Relaxed structures: amorphous SiO2/HfO2 with an oxide layer of 75% Te and 25% Ti

Each slab has the added oxide between SiO2 below and HfO2 above. Learned potentials melted, quenched and relaxed it. DFT then relaxed only its middle, for up to 12 steps.

A slab (Hf24O112Si24Te6Ti2), relaxed in r2SCAN:
168
Lattice="10.5 0 0 0 10.5 0 0 0 30" pbc="T T F"
O 5.545 3.432 5.439
O 0.218 3.483 5.434
O 7.656 1.917 5.508
O 2.867 2.865 5.472
O 0.972 0.906 5.571
O 0.403 8.743 5.628
O 8.999 10.304 5.627
O 10.279 6.094 5.745
O 8.203 4.44 5.843
Si 1.363 2.436 5.961
Si 7.058 3.302 6.056
Si 0.024 10.211 6.149
Si 9.795 4.607 6.195
O 2.228 7.192 6.157
Si 4.264 2.882 6.318
Si 7.805 0.562 6.372
Si 0.621 7.326 6.368
O 6.435 10.212 6.368
O 4.045 9.175 6.618
O 4.459 1.349 6.847
Si 3.308 7.849 7.166
Si 5.028 10.358 7.151
O 4.31 6.599 7.456
O 1.403 2.57 7.583
O 6.815 3.069 7.627
O 4.238 3.925 7.576
O 10.083 4.404 7.806
O 0.079 10.281 7.786
O 8.265 0.832 7.918
O 2.075 5.135 7.987
O 0.199 7.421 7.952
Si 3.682 5.298 8.209
Si 1.043 3.939 8.382
O 2.537 8.238 8.555
O 5.268 10.115 8.73
Si 9.358 0.05 8.839
Si 1.191 7.627 9.223
Si 6.977 3.398 9.254
O 7.1 4.989 9.426
O 5.934 7.354 9.496
O 8.55 9.361 9.554
O 4.057 5.581 9.748
O 0.624 3.514 9.86
O 10.028 1.003 9.958
O 5.641 2.792 10.032
O 8.369 2.915 10.044
O 1.455 6.39 10.247
Si 6.989 6.393 10.217
O 0.339 8.597 10.198
Si 4.993 9.814 10.285
Si 9.911 2.537 10.424
O 8.507 6.956 10.507
Si 9.274 8.374 10.598
Si 4.657 6.843 10.724
O 4.197 0.65 10.789
O 4.206 8.492 10.771
Si 4.502 2.205 11.065
O 3.02 2.906 11.177
O 6.415 9.86 11.167
O 6.042 6.287 11.582
Si 1.945 6.254 11.812
O 0.063 2.609 11.93
O 3.518 6.493 11.966
Si 1.662 3.141 12.12
O 9.334 8.813 12.178
O 1.553 4.748 12.331
O 5.223 2.364 12.561
O 1.115 7.408 12.651
Te 6.605 9.284 12.965
Si 0.236 8.696 13.072
O 0.971 10.157 13.069
O 1.983 2.159 13.419
O 7.393 0.491 13.458
O 5.057 10.087 13.657
Si 1.142 0.926 14.078
Te 5.864 1.546 14.117
O 7.242 2.917 14.287
O 10.159 1.524 14.636
O 10.219 8.444 14.579
Ti 8.93 2.901 14.994
O 9.859 4.477 15.035
O 2.13 4.834 15.095
O 1.675 0.487 15.539
O 7.375 8.691 15.483
Te 3.932 4.909 15.713
Ti 9.127 8.505 15.988
Te 0.647 4.907 16.411
O 8.842 2.504 16.71
Hf 0.25 1.222 16.798
O 0.953 3.119 16.828
O 3.86 3.394 16.791
O 3.621 6.371 16.818
O 9.297 6.94 16.81
Te 5.894 8.12 16.82
O 9.492 10.047 16.984
O 6.689 6.519 17.189
O 6.937 8.959 18.207
O 1.755 1.023 18.323
O 9.823 4.732 18.529
O 2.02 4.899 18.544
Hf 8.478 6.355 18.59
O 4.711 7.998 18.574
O 7.256 1.31 18.662
O 9.82 1.337 18.749
O 7.319 4.613 18.65
O 1.94 8.21 18.679
O 4.304 1.349 18.809
Hf 3.359 3.223 18.843
O 4.539 4.857 18.869
Te 3.125 10.131 18.855
Hf 8.434 2.99 18.968
Hf 3.239 6.557 18.993
O 9.398 8.257 19.018
Hf 8.528 10.134 18.993
O 7.064 6.674 20.112
Hf 0.681 1.324 20.241
Hf 5.885 1.306 20.189
O 1.827 2.997 20.217
Hf 0.643 4.8 20.159
Hf 5.982 4.823 20.218
Hf 0.546 8.178 20.191
Hf 5.919 8.33 20.202
O 1.911 10.118 20.383
O 7.054 3.004 20.507
O 1.788 6.492 20.499
O 4.498 9.974 20.522
O 7.084 10.027 20.495
O 4.544 3.068 20.625
O 9.774 3.061 20.621
O 9.773 6.393 20.573
O 9.856 10.116 20.642
O 4.531 6.622 20.69
O 0.423 1.291 22.305
O 5.672 1.29 22.303
O 0.424 4.792 22.306
O 5.674 4.792 22.306
O 0.424 8.29 22.305
O 5.674 8.29 22.306
O 3.145 1.289 22.5
O 8.395 1.288 22.499
O 3.145 4.787 22.5
O 8.396 4.787 22.501
O 3.146 8.286 22.501
O 8.395 8.288 22.501
Hf 4.259 3.037 22.788
Hf 9.511 3.037 22.789
Hf 4.26 6.537 22.79
Hf 9.509 6.539 22.789
Hf 4.258 10.038 22.788
Hf 9.509 10.038 22.788
Hf 1.673 1.286 23.889
Hf 6.922 1.286 23.889
Hf 1.673 4.786 23.891
Hf 6.924 4.786 23.89
Hf 1.674 8.285 23.89
Hf 6.923 8.286 23.889
O 0.377 3.04 24.263
O 2.819 3.036 24.314
O 5.628 3.04 24.261
O 8.069 3.036 24.313
O 0.377 6.542 24.265
O 2.818 6.534 24.313
O 5.627 6.54 24.264
O 8.068 6.535 24.313
O 0.378 10.04 24.262
O 2.819 10.036 24.311
O 5.627 10.041 24.262
O 8.069 10.036 24.311

A slab (Hf24O112Si24Te6Ti2), relaxed in r2SCAN:
168
Lattice="10.5 0 0 0 10.5 0 0 0 30" pbc="T T F"
O 1.528 5.65 5.355
O 10.086 7.745 5.454
O 7.409 8.107 5.542
O 4.692 8.739 5.495
O 2.846 0.21 5.603
O 0.362 1.265 5.63
O 2.357 2.89 5.556
O 3.949 4.829 5.98
Si 0.961 7.053 6.036
O 2.122 8.178 5.974
O 8.904 10.155 6.024
Si 1.901 1.433 6.118
Si 2.369 4.428 6.109
Si 8.849 8.543 6.175
Si 3.306 9.261 6.202
O 8.444 2.309 6.255
O 6.804 4.389 6.268
Si 5.981 8.136 6.306
Si 9.491 1.085 6.475
Si 5.364 5.053 6.749
O 5.612 6.641 6.789
Si 8.04 3.655 7.079
O 9.398 4.539 7.331
O 1.598 4.3 7.565
O 0.579 6.617 7.553
O 6.166 9.104 7.614
O 8.875 8.168 7.749
O 1.927 1.31 7.751
O 3.611 9.394 7.801
O 9.86 1.13 8.063
Si 0.256 5.11 8.069
O 5.057 4.369 8.18
O 7.438 3.297 8.556
Si 4.966 9.235 8.693
Si 0.757 1.27 8.867
Si 6.047 3.755 9.277
Si 8.951 7.882 9.378
O 4.806 7.868 9.547
O 0.646 5.239 9.616
O 5.095 10.466 9.726
O 0.612 2.592 9.794
O 10.339 8.525 9.881
O 1.086 0.162 9.983
O 5.054 2.712 10.028
O 9.024 6.376 10.107
O 7.722 8.636 10.161
O 6.464 4.875 10.35
Si 10.316 5.676 10.916
O 2.552 7.542 10.949
Si 0.178 9.722 10.922
Si 4.139 7.725 11.003
Si 0.954 2.967 11.335
Si 4.186 2.798 11.407
O 2.612 3.22 11.383
Si 5.141 10.487 11.353
O 9.258 10.273 11.484
Si 7.886 9.417 11.605
O 10.434 4.224 11.716
O 4.71 6.409 11.698
Si 5.817 5.256 11.77
O 6.686 10.484 11.816
O 4.474 9.087 11.863
O 4.361 1.274 11.987
O 0.418 6.667 12.053
O 1.019 9.22 12.194
O 5.003 3.92 12.303
Si 1.642 7.731 12.292
O 0.628 1.803 12.422
O 7.022 5.841 12.634
O 7.892 8.338 12.817
O 2.533 7.61 13.619
Si 7.232 7.099 13.655
O 7.358 3.728 14.227
O 5.777 7.543 14.238
Te 1.057 1.792 14.392
O 8.146 6.492 14.834
O 9.945 2.633 14.858
Te 5.828 2.757 14.88
Te 9.019 4.46 14.907
O 0.449 0.16 14.99
Hf 4.004 7.992 14.991
O 6.836 1.218 15.112
O 3.76 9.861 15.463
O 3.171 6.48 16.022
Te 1.393 6.075 16.423
O 8.743 10.208 16.445
O 5.639 3.667 16.482
O 1.578 4.237 16.47
O 2.133 1.596 16.568
O 8.706 4.305 16.7
Te 6.918 0.024 16.809
Te 6.459 6.441 16.901
O 5.186 7.926 16.94
Ti 3.259 0.175 17.017
Ti 10.486 10.475 16.984
O 4.752 1.248 17.266
O 1.687 9.504 17.279
O 7.779 7.608 17.441
O 7.268 1.641 17.744
O 10.325 1.616 17.765
Hf 1.664 2.876 18.121
O 1.491 6.452 18.25
Hf 5.319 2.846 18.433
O 10.151 9.253 18.435
Hf 8.793 2.886 18.63
O 5.636 6.048 18.612
O 3.524 3.897 18.662
O 3.766 9.657 18.67
O 6.93 9.676 18.759
O 0.079 3.885 18.929
O 7.011 3.854 18.922
Hf 1.545 8.484 19.147
Hf 5.221 8.194 19.207
O 2.473 1.514 19.28
O 8.751 6.099 19.275
Hf 8.671 8.142 19.342
O 3.487 7.249 19.786
O 5.333 1.546 20.011
O 8.512 1.713 20.131
Hf 3.523 5.301 20.215
O 6.814 7.434 20.232
O 0.124 7.458 20.172
Hf 7.067 5.418 20.316
Hf 10.41 5.436 20.336
Hf 3.59 0.338 20.399
Hf 7.128 0.41 20.444
O 1.995 9.558 20.747
O 5.235 4.505 20.834
O 1.779 4.618 20.81
O 5.224 9.534 20.839
O 8.767 4.346 20.914
O 8.517 9.458 20.861
O 0.003 0.32 22.507
O 3.504 0.318 22.509
O 7.006 0.321 22.508
O 0.006 5.568 22.506
O 3.505 5.569 22.504
O 7.004 5.571 22.506
O 0.009 3.042 22.703
O 3.507 3.042 22.703
O 7.006 3.043 22.702
O 0.011 8.293 22.704
O 3.507 8.292 22.704
O 7.007 8.294 22.703
Hf 1.757 4.157 22.991
Hf 5.257 4.157 22.99
Hf 8.758 4.157 22.989
Hf 1.759 9.407 22.994
Hf 5.257 9.407 22.993
Hf 8.759 9.407 22.991
Hf 0.007 1.57 24.092
Hf 3.507 1.572 24.093
Hf 7.007 1.572 24.091
Hf 0.008 6.82 24.091
Hf 3.507 6.819 24.091
Hf 7.006 6.821 24.09
O 1.755 0.279 24.463
O 5.257 0.279 24.463
O 8.757 0.275 24.464
O 1.757 2.72 24.52
O 5.258 2.719 24.518
O 8.757 2.716 24.514
O 1.759 5.528 24.46
O 5.255 5.527 24.461
O 8.756 5.525 24.461
O 1.758 7.969 24.523
O 5.257 7.968 24.519
O 8.758 7.965 24.514

A slab (Hf24O112Si24Te6Ti2), relaxed in r2SCAN:
168
Lattice="10.5 0 0 0 10.5 0 0 0 30" pbc="T T F"
O 2.196 9.582 5.394
O 3.457 1.497 5.534
O 4.907 9.695 5.553
O 2.229 6.995 5.679
O 3.56 4.339 5.777
O 10.252 8.343 5.91
Si 3.481 10.419 5.965
Si 1.383 8.343 6.113
O 7.583 8.795 6.165
Si 2.72 5.62 6.443
Si 3.714 2.834 6.463
Si 6.082 9.27 6.629
O 9.355 0.16 6.75
O 10.402 2.577 6.674
O 1.267 4.969 6.764
Si 9.071 9.065 6.821
O 5.261 2.635 6.984
O 6.335 0.138 7.445
Si 0.986 3.529 7.438
Si 9.438 1.567 7.53
O 5.471 8.047 7.493
O 2.467 2.821 7.56
O 3.37 10.364 7.605
O 7.912 2.169 7.683
O 3.667 6.087 7.69
O 1.453 8.596 7.719
Si 6.341 1.71 7.8
O 9.073 8.654 8.409
Si 4.519 7.212 8.502
Si 2.511 9.425 8.623
O 0.241 3.894 8.811
O 10.253 1.353 8.924
O 9.43 6.233 9.15
O 3.45 8.221 9.213
O 5.907 2.218 9.301
Si 9.047 7.678 9.7
O 1.83 10.352 9.734
O 5.255 6.619 9.771
Si 10.452 5.082 9.853
O 3.879 3.978 10.002
Si 0.853 1.118 10.094
O 1.757 2.425 10.345
Si 5.367 3.37 10.302
O 1.533 5.217 10.345
O 6.52 4.556 10.398
O 7.608 7.309 10.375
Si 6.477 6.163 10.7
Si 2.425 3.866 10.781
O 10.109 8.209 10.808
O 6.132 0.096 10.895
O 9.666 4.651 11.21
O 0.006 0.696 11.397
O 5.162 2.702 11.748
Te 5.17 9.3 11.988
O 1.958 7.613 12.068
Te 7.633 0.622 12.181
Si 0.357 7.926 12.249
O 6.18 6.397 12.284
O 2.524 3.835 12.371
O 4.265 0.328 12.761
Si 9.653 5.09 12.794
O 10.118 6.649 12.904
Si 0.09 0.35 13
Si 4.989 1.771 13.029
O 6.881 9.435 12.953
O 0.317 9.252 13.146
O 8.119 4.934 13.261
Te 3.185 6.848 13.359
O 6.547 1.514 13.493
O 9.056 0.557 13.555
O 1.208 1.287 13.627
O 4.305 8.366 13.645
O 0.082 4.158 13.7
Si 6.77 5.705 13.675
Hf 1.694 3.163 14.145
O 5.636 4.611 14.064
O 4.143 2.478 14.223
O 7.053 6.779 14.838
O 2.216 7.149 14.883
Si 4.517 3.931 15.01
O 3.028 4.567 15.017
O 1.187 2.556 16.061
O 4.808 6.19 16.109
O 9.851 0.513 16.254
Ti 6.193 7.215 16.438
Te 7.951 0.247 16.464
O 5.028 3.552 16.455
O 5.396 0.759 16.838
Si 10.371 1.982 16.763
O 9.092 2.95 16.843
Hf 2.866 6.35 16.773
O 5.099 8.695 16.88
O 8.187 8.943 16.919
Te 3.846 10.251 16.863
O 2.033 8.108 17.38
O 1.943 4.911 17.594
O 3.343 1.624 18.115
O 7.809 1.063 18.218
Te 5.111 2.664 18.181
O 6.745 6.918 18.195
O 0.275 1.774 18.378
O 3.868 6.717 18.585
O 7.097 4.146 18.743
O 10.401 7.115 18.691
O 3.674 9.672 18.705
Hf 1.768 3.3 18.812
O 10.468 9.586 18.806
Hf 8.746 3.098 18.883
O 10.412 4.239 18.937
O 3.797 3.88 18.954
Ti 1.387 8.245 19.044
Hf 8.759 8.381 18.965
O 6.914 9.317 19.116
Hf 5.221 8.216 19.182
O 5.316 1.479 20.081
Hf 0.095 0.522 20.234
Hf 6.972 5.514 20.246
Hf 10.455 5.746 20.25
Hf 7.092 0.418 20.272
Hf 3.496 0.521 20.3
Hf 3.654 5.544 20.26
O 1.788 6.894 20.294
O 8.572 6.86 20.293
O 1.831 1.695 20.354
O 8.814 1.659 20.38
O 1.832 4.392 20.617
O 5.365 6.856 20.589
O 1.791 9.623 20.614
O 8.732 4.374 20.749
O 8.834 9.615 20.696
O 5.311 4.388 20.822
O 5.097 9.564 20.778
O 0.026 0.264 22.362
O 3.523 0.263 22.362
O 7.025 0.264 22.364
O 0.027 5.516 22.38
O 3.526 5.515 22.381
O 7.028 5.517 22.38
O 0.028 2.993 22.571
O 3.531 2.99 22.57
O 7.03 2.993 22.572
O 0.027 8.238 22.563
O 3.528 8.238 22.565
O 7.027 8.238 22.564
Hf 1.778 9.355 22.847
Hf 5.278 9.355 22.846
Hf 8.778 9.354 22.847
Hf 1.78 4.107 22.866
Hf 5.279 4.107 22.867
Hf 8.778 4.109 22.866
Hf 0.029 1.518 23.95
Hf 3.529 1.517 23.95
Hf 7.029 1.518 23.951
Hf 0.027 6.774 23.959
Hf 3.527 6.775 23.96
Hf 7.027 6.775 23.961
O 1.779 0.23 24.315
O 5.276 0.229 24.313
O 8.781 0.227 24.314
O 1.776 5.483 24.335
O 5.277 5.483 24.335
O 8.776 5.483 24.336
O 1.779 2.668 24.386
O 5.281 2.667 24.389
O 8.779 2.667 24.388
O 1.776 7.924 24.38
O 5.277 7.925 24.382
O 8.777 7.924 24.382

A slab (Hf24O112Si24Te6Ti2), relaxed in r2SCAN:
168
Lattice="10.5 0 0 0 10.5 0 0 0 30" pbc="T T F"
O 2.8 1.732 5.299
O 3.78 4.45 5.393
O 2.109 9.531 5.532
O 5.702 6.305 5.647
O 2.849 6.98 5.724
Si 4.111 5.93 6.043
Si 3.501 2.99 6.082
O 8.087 7.658 6.118
Si 2.239 0.499 6.23
O 0.204 7.961 6.43
Si 1.842 8.138 6.373
O 8.111 5.045 6.52
Si 7.133 6.383 6.52
O 4.866 2.257 6.572
O 9.102 10.183 6.635
O 0.777 1.049 6.657
O 8.94 2.442 6.945
Si 9.228 8.556 6.887
Si 9.775 1.052 7.244
O 2.535 3.349 7.346
O 3.264 0.193 7.511
Si 8.142 3.76 7.545
O 4.159 5.885 7.667
O 6.579 3.515 7.823
O 2.259 8.384 7.942
Si 5.511 2.351 8.046
O 6.653 6.576 8.062
O 4.837 8.443 8.076
Si 3.508 9.333 8.405
Si 5.133 6.892 8.51
O 8.918 8.432 8.478
O 6.283 1.079 8.692
O 9.939 0.973 8.864
Si 2.794 3.078 8.915
O 4.367 2.756 9.115
O 8.663 4.085 9.056
O 1.857 1.84 9.389
Si 8.303 8.748 9.941
O 3.713 9.82 9.898
Si 0.617 1.026 10.033
O 2.53 4.211 10.036
O 4.543 6.674 9.995
Si 6.785 1.047 10.272
O 7.762 10.25 10.262
O 7.087 7.737 10.354
Si 8.121 3.963 10.568
O 1.27 10.121 10.638
O 7.493 2.465 10.671
O 7.076 5.143 11.024
O 9.502 8.379 10.958
Si 2.769 9.713 11.192
O 10.494 1.77 11.316
O 5.6 0.925 11.368
O 9.441 4.175 11.463
Si 4.046 6.87 11.526
Si 2.809 4.044 11.641
Si 6.922 6.672 11.58
O 3.04 8.163 11.706
O 3.864 2.869 12.07
O 3.31 5.533 12.088
Si 10.402 3.119 12.223
O 3.255 0.284 12.299
O 5.482 6.95 12.303
O 1.399 3.738 12.37
Si 4.476 1.383 12.462
Si 9.341 8.034 12.528
O 8.063 7.036 12.683
O 0.2 7.341 13.156
O 9.395 9.384 13.419
O 9.732 2.893 13.648
O 5.052 1.26 13.961
Te 0.724 8.87 14.286
O 2.186 7.559 14.803
Te 1.957 5.648 14.907
O 7.345 1.999 14.968
Te 9.197 1.618 15.084
Si 5.761 1.673 15.421
O 5.061 3.064 15.838
Te 7.159 6.54 15.849
O 10.307 8.535 15.842
O 3.539 5.368 15.863
O 7.413 8.521 15.88
O 2.078 3.051 16.171
O 9.646 2.961 16.279
O 0.812 5.491 16.367
O 5.621 0.654 16.652
O 8.957 0.397 16.834
Ti 3.765 3.797 16.925
O 8.64 6.193 16.881
Te 3.496 9.072 16.851
O 5.702 6.525 16.972
O 2.307 10.492 17.031
Ti 0.716 3.665 17.163
Te 8.771 9.011 17.17
O 2.362 7.783 17.51
O 2.37 4.237 18.295
O 4.782 4.293 18.385
O 3.767 1.864 18.544
O 0.379 2.196 18.535
O 4.278 9.514 18.571
O 7.494 9.962 18.617
O 0.033 4.784 18.685
Hf 5.596 0.877 18.842
O 7.299 1.995 18.762
O 0.131 7.336 18.787
O 7.341 7.392 18.825
O 7.391 4.807 18.912
Hf 1.868 6.261 18.896
O 0.203 10.168 18.867
Hf 1.971 0.879 18.966
Hf 9.067 1.002 19.087
Hf 5.731 6.097 19.078
Hf 8.975 6.157 19.153
O 3.826 6.712 19.227
Hf 3.776 3.523 20.117
Hf 7.216 3.429 20.307
Hf 0.37 3.58 20.325
Hf 0.252 8.743 20.308
Hf 7.286 8.782 20.343
O 5.441 2.339 20.375
O 2.06 2.366 20.448
Hf 3.833 8.488 20.378
O 9.125 2.454 20.468
O 1.957 7.641 20.501
O 5.642 7.591 20.636
O 9.026 7.678 20.637
O 2.231 10.152 20.561
O 5.62 10.19 20.609
O 2.012 4.97 20.691
O 8.978 10.261 20.738
O 5.528 4.853 20.759
O 9.153 4.965 20.801
O 0.32 3.805 22.396
O 3.82 3.804 22.393
O 7.32 3.803 22.395
O 0.319 9.054 22.393
O 3.821 9.052 22.393
O 7.32 9.053 22.394
O 0.32 1.081 22.59
O 3.82 1.08 22.589
O 7.321 1.081 22.591
O 0.321 6.332 22.587
O 3.82 6.331 22.591
O 7.322 6.33 22.59
Hf 2.07 5.218 22.878
Hf 5.57 5.218 22.878
Hf 9.071 5.218 22.878
Hf 2.069 10.468 22.875
Hf 5.57 10.467 22.878
Hf 9.069 10.469 22.878
Hf 0.321 2.554 23.979
Hf 3.82 2.554 23.977
Hf 7.32 2.555 23.979
Hf 0.321 7.803 23.976
Hf 3.821 7.804 23.978
Hf 7.322 7.803 23.977
O 2.068 9.098 24.349
O 2.069 1.407 24.401
O 5.57 1.408 24.402
O 9.071 1.409 24.403
O 2.073 3.848 24.35
O 5.566 3.849 24.351
O 9.067 3.85 24.353
O 2.069 6.658 24.403
O 5.571 6.658 24.403
O 9.073 6.657 24.403
O 5.57 9.098 24.351
O 9.069 9.098 24.351

A slab (Hf24O112Si24Te6Ti2), relaxed in r2SCAN:
168
Lattice="10.5 0 0 0 10.5 0 0 0 30" pbc="T T F"
O 2.996 5.014 5.121
O 5.366 3.873 5.522
O 5.246 6.572 5.461
Si 4.455 5.193 5.824
O 0.257 4.085 6.085
O 7.318 8.254 6.056
Si 1.819 4.564 6.188
O 7.016 1.911 6.26
O 10.146 8.079 6.41
Si 5.887 7.631 6.546
O 3.101 0.407 6.642
O 2.465 3.141 6.709
Si 5.922 2.995 6.782
O 4.772 8.794 6.799
O 1.563 6.036 6.852
Si 8.675 8.676 6.894
O 8.685 10.321 6.943
O 2.119 8.527 7.228
Si 8.118 1.306 7.294
Si 0.922 7.451 7.291
Si 3.167 1.871 7.39
O 9.255 2.443 7.405
Si 3.418 9.474 7.375
O 4.739 2.2 7.538
Si 10.026 3.853 7.538
O 4.248 5.209 7.481
O 6.521 4.073 7.873
O 9.201 5.213 7.939
O 6.17 6.789 7.92
O 8.483 7.932 8.319
Si 5.619 5.339 8.392
O 7.323 1.287 8.709
O 0.644 3.569 8.692
O 2.486 1.594 8.845
Si 9.276 6.598 8.838
O 0.328 7.123 8.784
O 3.622 9.763 8.977
Si 2.707 0.292 9.85
O 9.475 1.433 10.005
O 5.53 5.281 9.967
Si 7.874 1.264 10.183
O 1.164 10.307 10.161
Si 0.866 3.656 10.325
O 8.703 6.356 10.308
O 2.095 4.666 10.674
Si 0.195 0.877 10.9
O 7.658 10.337 10.918
O 7.135 2.461 10.953
O 1.109 2.214 11.109
O 10.037 4.192 11.101
O 3.403 0.411 11.307
Si 5.573 5.673 11.528
Si 8.297 6.829 11.791
O 4.074 6.123 11.879
O 6.669 6.824 11.868
Si 2.652 5.345 12.062
O 8.841 8.297 12.148
O 9.967 0.177 12.191
Si 8.538 9.868 12.201
Si 6.936 3.061 12.435
O 6.039 4.382 12.37
O 1.638 6.533 12.569
Si 9.634 4.314 12.676
Si 3.35 0.141 12.926
O 8.981 5.811 12.857
O 8.41 3.307 13.043
O 2.872 4.174 13.132
O 2.469 9.316 13.347
O 6.177 2.009 13.363
O 4.881 10.282 13.385
O 7.625 10.228 13.479
O 2.784 1.473 13.65
O 0.342 3.978 13.663
Si 6.238 0.491 13.87
Ti 1.762 7.721 13.928
Ti 1.903 3.017 14.209
O 0.137 7.823 14.808
O 2.588 6.711 15.198
O 0.805 1.94 15.362
O 4.95 5.524 15.37
O 6.36 0.605 15.483
O 6.206 8.379 15.517
O 2.67 3.848 15.798
Te 6.622 6.539 16.016
Te 10.089 6.533 16.145
Te 3.409 5.467 16.442
O 8.469 7.378 16.656
Te 6.89 9.775 16.736
Te 10.142 1.813 16.823
O 0.065 3.479 17.54
O 0.628 7.106 17.516
O 5.752 6.841 17.59
O 0.692 0.496 17.667
Te 3.469 1.973 17.693
O 5.427 10.292 17.681
O 4.692 3.38 17.765
O 2.184 2.556 18.959
O 4.194 1.305 19.324
O 6.96 8.787 19.348
O 6.782 1.784 19.445
O 6.962 5.23 19.376
O 1.689 5.33 19.399
O 9.678 5.345 19.439
O 1.665 8.766 19.438
O 9.645 8.762 19.414
O 9.787 1.771 19.5
Hf 0.415 3.702 19.641
O 4.452 5.342 19.555
O 4.453 8.707 19.587
Hf 0.357 10.364 19.636
Hf 5.792 3.651 19.72
Hf 0.51 7.045 19.706
Hf 5.722 7.02 19.759
Hf 5.733 10.413 19.831
O 1.889 0.23 20.937
Hf 8.301 1.79 20.945
Hf 3.02 1.87 21.031
Hf 3.031 5.313 20.965
Hf 8.334 5.284 20.954
Hf 3.04 8.797 20.964
Hf 8.326 8.757 20.956
O 7.209 0.011 21.23
O 1.856 3.512 21.214
O 7.195 3.541 21.221
O 1.925 7.041 21.221
O 7.171 7.022 21.187
O 4.476 3.425 21.305
O 9.696 3.567 21.365
O 9.719 7.047 21.392
O 9.708 10.488 21.389
O 4.431 0.06 21.453
O 4.441 7.018 21.451
O 3.302 1.791 23.089
O 8.553 1.791 23.078
O 3.304 5.27 23.087
O 8.554 5.269 23.079
O 3.316 8.78 23.084
O 8.567 8.78 23.074
O 0.583 1.782 23.284
O 5.831 1.782 23.283
O 0.584 5.275 23.285
O 5.832 5.275 23.283
O 0.594 8.778 23.275
O 5.842 8.779 23.271
Hf 4.727 0.029 23.567
Hf 9.979 0.029 23.559
Hf 4.715 3.529 23.575
Hf 9.967 3.528 23.568
Hf 4.727 7.028 23.565
Hf 9.98 7.026 23.561
Hf 2.057 1.78 24.675
Hf 7.31 1.78 24.667
Hf 2.059 5.275 24.674
Hf 7.31 5.275 24.667
Hf 2.065 8.777 24.668
Hf 7.317 8.778 24.659
O 3.361 0.031 25.039
O 8.612 0.031 25.028
O 8.604 3.53 25.047
O 3.361 7.027 25.038
O 8.612 7.027 25.03
O 0.919 0.025 25.091
O 6.173 0.026 25.089
O 0.909 3.528 25.097
O 3.353 3.531 25.056
O 6.162 3.53 25.096
O 0.92 7.031 25.092
O 6.172 7.033 25.088
